Relaxed structures from a DFT study of these cases:
- Co on Ni's site in NiSi (Pnma)
- Co on Si's site in NiSi (Pnma)

They can include metastable forms and reference structures, such as a clean host or a free molecule. Learned potentials proposed many of the starting structures, and made any amorphous part.

A periodic cell (CoNi95Si96), relaxed in r2SCAN:
192
Lattice="-10.2237 10.0283 0 10.2237 10.0283 0 0 -10.0283 -11.1466" pbc="T T T"
Si 0.917 -5.848 -10.684
Si -4.198 -2.507 -10.683
Si 0.919 -2.507 -10.683
Si 6.002 -2.507 -10.713
Si -9.31 0.835 -10.683
Si -4.196 0.837 -10.682
Si 0.917 0.834 -10.684
Si 6.023 0.834 -10.683
Si -4.2 4.18 -10.683
Si 0.913 4.179 -10.683
Si 6.027 4.178 -10.682
Si 0.915 7.521 -10.682
Ni -2.595 -4.177 -10.093
Ni 2.527 -4.18 -10.099
Ni -7.706 -0.837 -10.092
Ni -2.595 -0.837 -10.093
Ni 2.527 -0.834 -10.099
Ni 7.623 -0.843 -10.091
Ni -7.708 2.508 -10.093
Ni -2.596 2.509 -10.093
Ni 2.516 2.506 -10.093
Ni 7.628 2.505 -10.093
Ni -2.601 5.857 -10.091
Ni 2.518 5.851 -10.092
Ni -0.04 -7.521 -9.414
Ni -0.038 -4.177 -9.414
Ni -5.151 -0.836 -9.414
Ni -0.038 -0.837 -9.414
Ni 5.074 -0.835 -9.412
Ni -5.151 2.507 -9.412
Ni -0.04 2.507 -9.414
Ni 5.073 2.507 -9.412
Ni -5.15 5.85 -9.412
Ni 5.073 5.85 -9.414
Ni -0.039 5.85 -9.413
Ni -0.039 9.192 -9.413
Si -1.641 -5.849 -8.825
Si -1.642 -2.507 -8.822
Si 3.476 -2.507 -8.83
Si -6.754 0.836 -8.824
Si -1.641 0.835 -8.825
Si 3.471 0.836 -8.824
Si 8.581 0.833 -8.825
Si -6.752 4.179 -8.824
Si -1.643 4.182 -8.825
Si 3.47 4.178 -8.824
Si -1.642 7.521 -8.823
Si 3.47 7.521 -8.822
Si 1.645 -4.178 -7.902
Si -3.471 -0.836 -7.895
Si 1.645 -0.836 -7.902
Si -8.584 2.507 -7.896
Si -3.469 2.507 -7.897
Si 1.64 2.507 -7.896
Si 6.755 2.507 -7.897
Si -3.471 5.849 -7.895
Si 1.641 5.85 -7.896
Si 6.752 5.85 -7.895
Si -3.471 9.193 -7.895
Si 1.641 9.192 -7.896
Ni 0.039 -5.847 -7.307
Ni 0.04 -2.507 -7.307
Ni -5.073 0.836 -7.308
Ni 0.039 0.833 -7.307
Ni 5.151 0.838 -7.306
Ni -5.072 4.177 -7.306
Ni 0.038 4.179 -7.306
Ni 5.151 4.178 -7.308
Ni -5.073 7.521 -7.304
Ni 0.038 7.521 -7.306
Ni 5.151 7.521 -7.306
Ni 0.038 10.864 -7.306
Ni -2.519 -2.507 -6.625
Ni 2.596 -2.507 -6.63
Ni -2.516 0.835 -6.628
Ni 2.595 0.836 -6.627
Ni -7.629 4.178 -6.627
Ni -2.516 4.178 -6.626
Ni 2.595 4.18 -6.627
Ni 7.707 4.179 -6.628
Ni -2.518 7.521 -6.626
Ni 2.595 7.521 -6.626
Ni -2.516 10.865 -6.626
Ni 2.595 10.862 -6.627
Si -0.915 -4.177 -6.036
Si -0.915 -0.837 -6.036
Si 4.198 -0.835 -6.038
Si -6.027 2.506 -6.036
Si -0.913 2.506 -6.037
Si 4.197 2.508 -6.036
Si -6.026 5.849 -6.038
Si -0.915 5.849 -6.037
Si 4.198 5.849 -6.035
Si -0.915 9.193 -6.037
Si 4.198 9.193 -6.035
Si -0.913 12.537 -6.037
Si 0.915 -2.507 -5.111
Si -4.196 0.837 -5.111
Si 0.915 0.836 -5.111
Si -4.197 4.177 -5.11
Si 0.917 4.18 -5.108
Si 6.028 4.177 -5.111
Si -4.198 7.521 -5.109
Si 0.911 7.521 -5.109
Si 6.023 7.521 -5.102
Si -4.197 10.865 -5.11
Si 0.917 10.863 -5.108
Si 0.915 14.207 -5.111
Ni -2.595 -0.839 -4.517
Ni 2.518 -0.836 -4.52
Ni -2.594 2.504 -4.519
Ni 2.516 2.508 -4.52
Ni -7.706 5.85 -4.52
Ni -2.595 5.85 -4.519
Ni 2.516 5.861 -4.516
Ni 7.629 5.853 -4.517
Ni -2.595 9.192 -4.519
Ni 2.516 9.181 -4.516
Ni -2.594 12.538 -4.519
Ni 2.516 12.535 -4.52
Ni -0.038 -0.834 -3.841
Ni -5.15 2.508 -3.841
Ni -0.04 2.505 -3.84
Ni 5.073 2.507 -3.841
Ni -5.151 5.848 -3.84
Ni -0.041 5.847 -3.84
Ni 5.071 5.839 -3.846
Ni -5.151 9.194 -3.84
Ni -0.041 9.195 -3.84
Ni 5.071 9.204 -3.846
Ni -0.04 12.537 -3.84
Ni -0.038 15.877 -3.841
Si -1.642 4.177 -3.25
Si 3.467 4.181 -3.251
Si -6.753 7.521 -3.25
Si 8.587 7.521 -3.253
Si -1.642 10.866 -3.25
Si 3.467 10.862 -3.251
Si -1.648 0.828 -3.246
Si 3.47 0.837 -3.25
Si -6.754 4.177 -3.25
Si -1.64 7.521 -3.249
Si 3.497 7.521 -3.228
Si -1.648 14.214 -3.246
Si -3.467 2.505 -2.323
Si 1.642 2.508 -2.322
Si -3.471 5.85 -2.323
Si 1.639 5.848 -2.323
Si 6.728 5.873 -2.312
Si -8.583 9.192 -2.323
Si -3.471 9.193 -2.323
Si 1.639 9.194 -2.323
Si 6.728 9.17 -2.312
Si -3.467 12.537 -2.323
Si 1.642 12.534 -2.322
Si 1.64 15.879 -2.323
Ni 0.038 0.836 -1.733
Ni -5.073 4.175 -1.733
Ni 0.038 4.176 -1.733
Ni 5.15 4.165 -1.735
Ni -5.073 7.521 -1.733
Ni 0.043 7.521 -1.734
Co 5.15 7.521 -1.721
Ni -5.073 10.868 -1.733
Ni 0.038 10.867 -1.733
Ni 5.15 10.877 -1.735
Ni 0.038 14.207 -1.733
Ni 0.036 17.55 -1.732
Ni -2.517 4.179 -1.053
Ni 2.599 4.182 -1.054
Ni -7.628 7.521 -1.053
Ni -2.517 7.521 -1.053
Ni 2.59 7.521 -1.055
Ni 7.716 7.521 -1.051
Ni -7.63 10.863 -1.053
Ni -2.517 10.863 -1.053
Ni 2.599 10.86 -1.054
Ni 7.703 10.854 -1.055
Ni -2.521 14.216 -1.055
Ni 2.594 14.208 -1.053
Si -0.918 2.504 -0.464
Si -6.026 5.848 -0.464
Si -0.913 5.85 -0.463
Si 4.214 5.865 -0.482
Si -6.026 9.194 -0.464
Si -0.913 9.192 -0.463
Si 4.214 9.178 -0.482
Si 9.307 9.192 -0.461
Si -6.028 12.535 -0.46
Si -0.918 12.538 -0.464
Si 4.195 12.536 -0.46
Si -0.916 15.878 -0.461

A periodic cell (CoNi96Si95, net moment 2.1 μB), relaxed in r2SCAN:
192
Lattice="-10.2237 10.0283 0 10.2237 10.0283 0 0 -10.0283 -11.1466" pbc="T T T"
Si 0.91 -5.854 -10.675
Si -4.194 -2.507 -10.677
Si 0.922 -2.507 -10.685
Si 6.027 -2.507 -10.7
Si -9.312 0.829 -10.681
Si -4.192 0.837 -10.682
Si 0.91 0.84 -10.675
Si 6.022 0.844 -10.68
Si -4.201 4.17 -10.68
Si 0.912 4.185 -10.681
Si 6.032 4.177 -10.682
Si 0.903 7.521 -10.707
Ni -2.591 -4.175 -10.092
Ni 2.522 -4.182 -10.098
Ni -7.712 -0.842 -10.102
Ni -2.591 -0.839 -10.092
Ni 2.522 -0.832 -10.098
Ni 7.624 -0.836 -10.096
Ni -7.712 2.496 -10.083
Ni -2.594 2.506 -10.091
Ni 2.512 2.518 -10.083
Ni 7.63 2.508 -10.091
Ni -2.599 5.85 -10.096
Ni 2.512 5.856 -10.102
Ni -0.036 -7.527 -9.408
Ni -0.037 -4.177 -9.414
Ni -5.146 -0.827 -9.424
Ni -0.037 -0.838 -9.414
Ni 5.074 -0.838 -9.42
Ni -5.154 2.499 -9.406
Ni -0.036 2.513 -9.408
Ni 5.07 2.515 -9.406
Ni 5.078 5.841 -9.424
Ni -5.149 5.852 -9.42
Ni -0.043 5.858 -9.419
Ni -0.043 9.185 -9.419
Si -1.641 -5.846 -8.823
Si -1.639 -2.507 -8.815
Si 3.474 -2.507 -8.832
Si -6.755 0.821 -8.817
Si -1.641 0.832 -8.823
Si 3.472 0.84 -8.826
Si 8.581 0.834 -8.825
Si -6.751 4.174 -8.826
Si -1.643 4.18 -8.825
Si 3.469 4.193 -8.817
Si -1.647 7.521 -8.825
Si 3.469 7.521 -8.835
Si 1.647 -4.181 -7.901
Si -3.481 -0.855 -7.874
Si 1.647 -0.833 -7.901
Si -8.576 2.489 -7.883
Si -3.472 2.499 -7.896
Si 1.648 2.525 -7.883
Si 6.751 2.515 -7.896
Si -3.473 5.848 -7.898
Si 1.642 5.861 -7.9
Si 6.743 5.869 -7.874
Si -3.473 9.195 -7.898
Si 1.642 9.182 -7.9
Ni 5.142 7.521 -7.376
Ni 0.047 -5.854 -7.312
Ni 0.059 -2.507 -7.313
Ni -5.073 0.822 -7.305
Ni 0.047 0.84 -7.312
Ni 5.151 0.841 -7.307
Ni -5.073 4.173 -7.307
Ni 0.039 4.186 -7.309
Ni 5.15 4.193 -7.305
Ni -5.073 7.521 -7.307
Ni 0.036 7.521 -7.307
Ni 0.039 10.856 -7.309
Ni -2.488 -2.507 -6.648
Ni 2.6 -2.507 -6.632
Ni -2.511 0.837 -6.636
Ni 2.599 0.838 -6.63
Ni -7.625 4.176 -6.63
Ni -2.52 4.175 -6.629
Ni 2.613 4.212 -6.623
Ni 7.713 4.177 -6.636
Ni -2.519 7.521 -6.628
Ni 2.607 7.521 -6.628
Ni 2.613 10.831 -6.623
Ni -2.52 10.868 -6.629
Si -0.914 -4.174 -6.047
Si -0.914 -0.84 -6.047
Si 4.2 -0.833 -6.039
Si -6.028 2.494 -6.042
Si -0.908 2.511 -6.041
Si 4.196 2.52 -6.042
Si -6.023 5.847 -6.039
Si -0.917 5.851 -6.036
Si 4.29 5.922 -5.974
Si 4.29 9.121 -5.974
Si -0.917 9.191 -6.036
Si -0.908 12.532 -6.041
Si 0.922 -2.507 -5.113
Si -4.195 0.807 -5.119
Si 0.912 0.833 -5.116
Si -4.2 4.167 -5.109
Si 0.922 4.183 -5.116
Si 6.028 4.207 -5.119
Si -4.198 7.521 -5.11
Si 0.927 7.521 -5.111
Si -4.2 10.876 -5.109
Si 0.922 10.859 -5.116
Si 0.912 14.209 -5.116
Co 5.966 7.521 -4.95
Ni -2.558 -0.761 -4.521
Ni 2.521 -0.833 -4.522
Ni -2.593 2.503 -4.523
Ni 2.514 2.498 -4.525
Ni -7.703 5.847 -4.522
Ni -2.596 5.846 -4.519
Ni 2.512 5.844 -4.52
Ni 7.666 5.775 -4.521
Ni -2.596 9.197 -4.519
Ni 2.512 9.199 -4.52
Ni -2.593 12.539 -4.523
Ni 2.514 12.544 -4.525
Ni -0.027 -0.838 -3.849
Ni -5.148 2.488 -3.844
Ni -0.037 2.51 -3.844
Ni 5.075 2.526 -3.844
Ni -5.149 5.846 -3.842
Ni -0.039 5.851 -3.841
Ni -5.149 9.197 -3.842
Ni -0.039 9.192 -3.841
Ni -0.037 12.532 -3.844
Ni -0.027 15.881 -3.849
Ni 4.985 5.71 -3.748
Ni 4.985 9.333 -3.748
Si 3.474 0.838 -3.251
Si -6.749 4.176 -3.251
Si -1.638 4.175 -3.252
Si -6.748 7.521 -3.252
Si -1.641 7.521 -3.253
Si 3.505 7.521 -3.281
Si 8.527 7.521 -3.333
Si -1.638 10.867 -3.252
Si -1.627 0.847 -3.24
Si 3.431 4.141 -3.222
Si 3.431 10.901 -3.222
Si -1.627 14.196 -3.24
Si 6.743 5.837 -2.364
Si 6.743 9.205 -2.364
Si -3.464 2.504 -2.323
Si 1.635 2.498 -2.318
Si -3.47 5.847 -2.323
Si 1.646 5.856 -2.325
Si -8.587 9.184 -2.327
Si -3.47 9.195 -2.323
Si 1.646 9.187 -2.325
Si -3.464 12.538 -2.323
Si 1.635 12.544 -2.318
Si 1.636 15.887 -2.327
Ni 0.005 17.55 -1.763
Ni 0.042 0.833 -1.729
Ni 5.142 4.141 -1.704
Ni -5.071 4.174 -1.735
Ni 0.038 4.177 -1.729
Ni -5.068 7.521 -1.734
Ni 0.039 7.521 -1.733
Ni 5.157 7.521 -1.748
Ni -5.071 10.869 -1.735
Ni 0.038 10.865 -1.729
Ni 5.142 10.902 -1.704
Ni 0.042 14.21 -1.729
Ni -2.515 4.179 -1.055
Ni -7.627 7.521 -1.059
Ni -2.518 7.521 -1.055
Ni 2.601 7.521 -1.058
Ni 7.695 7.521 -1.084
Ni -7.632 10.852 -1.054
Ni -2.515 10.864 -1.055
Ni 7.707 10.86 -1.05
Ni -2.517 14.211 -1.05
Ni 2.592 14.218 -1.054
Ni 2.585 4.172 -1.043
Ni 2.585 10.87 -1.043
Si -0.915 2.505 -0.459
Si -6.021 5.849 -0.464
Si 4.2 5.845 -0.477
Si -0.912 5.851 -0.462
Si -6.021 9.193 -0.464
Si -0.912 9.192 -0.462
Si 4.2 9.198 -0.477
Si 9.298 9.184 -0.474
Si -0.915 12.538 -0.459
Si -0.926 15.887 -0.474
Si -6.035 12.519 -0.447
Si 4.189 12.552 -0.447
